Relaxed surfaces of MnCuAl2 (I4/mmm)

Miller indices refer to the conventional cell with roughly a = 4.0 Å, c = 6.8 Å. A slab's termination, or an adsorbate's site, needn't be the most stable one. Unless it was free, the lattice is the bulk crystal's, which may come from another functional.

A (112) slab (16 Al, 8 Cu and 8 Mn atoms), relaxed in RPBE:
32
Lattice="5.6627 0 0 0 8.9418 0 0 0 20.8537" pbc="T T F"
Mn 2.831 1.745 7.022
Mn 2.831 6.216 7.022
Al 1.414 4.01 7.078
Al 4.249 4.01 7.078
Al 1.414 8.481 7.078
Al 4.249 8.481 7.078
Cu 0 1.793 7.204
Cu 0 6.264 7.204
Mn 0 0.015 9.34
Al 1.434 2.269 9.3
Al 4.229 2.269 9.3
Mn 0 4.485 9.34
Al 1.434 6.74 9.3
Al 4.229 6.74 9.3
Cu 2.831 0.047 9.395
Cu 2.831 4.517 9.395
Cu 0 2.631 11.459
Mn 2.831 2.663 11.514
Cu 0 7.102 11.459
Mn 2.831 7.134 11.514
Al 1.398 0.409 11.554
Al 4.265 0.409 11.554
Al 1.398 4.88 11.554
Al 4.265 4.88 11.554
Cu 2.831 0.884 13.65
Cu 2.831 5.355 13.65
Mn 0 0.933 13.831
Al 1.418 3.139 13.776
Al 4.245 3.139 13.776
Mn 0 5.403 13.831
Al 1.418 7.61 13.776
Al 4.245 7.61 13.776

A (112) slab with O added as an adsorbate (32 Al, 16 Cu, 16 Mn and 1 O atoms, net moment 0.3 μB), relaxed in RPBE with the first 32 atoms held:
65
Lattice="5.6627 8.9418 0 -5.6627 8.9418 0 0 0 20.8537" pbc="T T F"
Al -1.414 4.01 5.828
Al 1.414 4.01 5.828
Mn -2.831 6.216 5.772
Mn 2.831 6.216 5.772
Al -4.249 8.481 5.828
Al -1.414 8.481 5.828
Al 1.414 8.481 5.828
Al 4.249 8.481 5.828
Mn -2.831 10.687 5.772
Mn 2.831 10.687 5.772
Al -1.414 12.952 5.828
Al 1.414 12.952 5.828
Cu 0 1.793 5.954
Cu 0 6.264 5.954
Cu 0 10.735 5.954
Cu 0 15.206 5.954
Al -1.434 2.269 8.05
Al 1.434 2.269 8.05
Al -4.229 6.74 8.05
Al -1.434 6.74 8.05
Al 1.434 6.74 8.05
Al 4.229 6.74 8.05
Al -1.434 11.21 8.05
Al 1.434 11.21 8.05
Mn 0 0.015 8.09
Cu -2.831 4.517 8.145
Mn 0 4.485 8.09
Cu 2.831 4.517 8.145
Cu -2.831 8.988 8.145
Mn 0 8.956 8.09
Cu 2.831 8.988 8.145
Mn 0 13.427 8.09
Cu -0.014 7.116 10.22
Cu 0.006 11.566 10.199
Mn 2.83 11.593 10.241
Cu -0.012 16.026 10.174
Cu 0.029 2.636 10.263
Al -1.409 4.877 10.274
Al 1.395 4.886 10.288
Mn -2.83 7.146 10.263
Mn 2.828 7.125 10.257
Al 1.406 9.346 10.304
Al 4.277 9.346 10.326
Al -4.266 9.36 10.308
Al -1.409 9.37 10.32
Mn -2.845 11.609 10.29
Al -1.4 13.817 10.287
Al 1.4 13.819 10.299
Cu -2.835 5.345 12.386
Cu 2.839 5.348 12.394
Al -4.275 7.511 12.44
Cu 2.846 9.808 12.398
Al -1.432 3.166 12.477
Mn -0.024 5.409 12.487
Al -1.407 7.58 12.539
Al 1.418 7.579 12.517
Al 4.243 7.577 12.504
Cu -2.761 9.757 12.454
Al -1.382 12.075 12.464
Al 1.437 12.06 12.505
Mn 0.024 9.861 12.591
Mn -0.007 14.31 12.579
Mn 0.021 0.907 12.726
Al 1.414 3.258 12.675
O -4.245 10.707 13.67

A (112) slab (32 Al, 16 Cu and 16 Mn atoms), relaxed in RPBE with the first 32 atoms held:
64
Lattice="5.6627 8.9418 0 -5.6627 8.9418 0 0 0 20.8537" pbc="T T F"
Al -1.414 4.01 5.828
Al 1.414 4.01 5.828
Mn -2.831 6.216 5.772
Mn 2.831 6.216 5.772
Al -4.249 8.481 5.828
Al -1.414 8.481 5.828
Al 1.414 8.481 5.828
Al 4.249 8.481 5.828
Mn -2.831 10.687 5.772
Mn 2.831 10.687 5.772
Al -1.414 12.952 5.828
Al 1.414 12.952 5.828
Cu 0 1.793 5.954
Cu 0 6.264 5.954
Cu 0 10.735 5.954
Cu 0 15.206 5.954
Al -1.434 2.269 8.05
Al 1.434 2.269 8.05
Al -4.229 6.74 8.05
Al -1.434 6.74 8.05
Al 1.434 6.74 8.05
Al 4.229 6.74 8.05
Al -1.434 11.21 8.05
Al 1.434 11.21 8.05
Mn 0 0.015 8.09
Cu -2.831 4.517 8.145
Mn 0 4.485 8.09
Cu 2.831 4.517 8.145
Cu -2.831 8.988 8.145
Mn 0 8.956 8.09
Cu 2.831 8.988 8.145
Mn 0 13.427 8.09
Cu 0 2.621 10.205
Cu -0.001 7.092 10.207
Cu 0 11.563 10.205
Cu 0 16.034 10.205
Al -1.4 4.871 10.302
Al 1.398 4.871 10.301
Mn -2.831 7.125 10.261
Mn 2.831 7.125 10.261
Al -4.263 9.344 10.305
Al -1.399 9.343 10.302
Al 1.399 9.344 10.303
Al 4.262 9.343 10.304
Mn -2.831 11.596 10.261
Mn 2.831 11.596 10.261
Al -1.4 13.815 10.303
Al 1.4 13.815 10.303
Cu -2.83 5.344 12.401
Cu 2.827 5.343 12.4
Cu -2.83 9.813 12.398
Cu 2.829 9.814 12.399
Al -1.418 3.127 12.518
Al 1.416 3.126 12.518
Al -4.245 7.595 12.518
Al -1.417 7.598 12.52
Al 1.416 7.598 12.519
Al 4.244 7.596 12.518
Al -1.419 12.069 12.518
Al 1.417 12.069 12.518
Mn -0.002 0.919 12.588
Mn 0 5.391 12.577
Mn -0.001 9.864 12.582
Mn 0 14.333 12.582
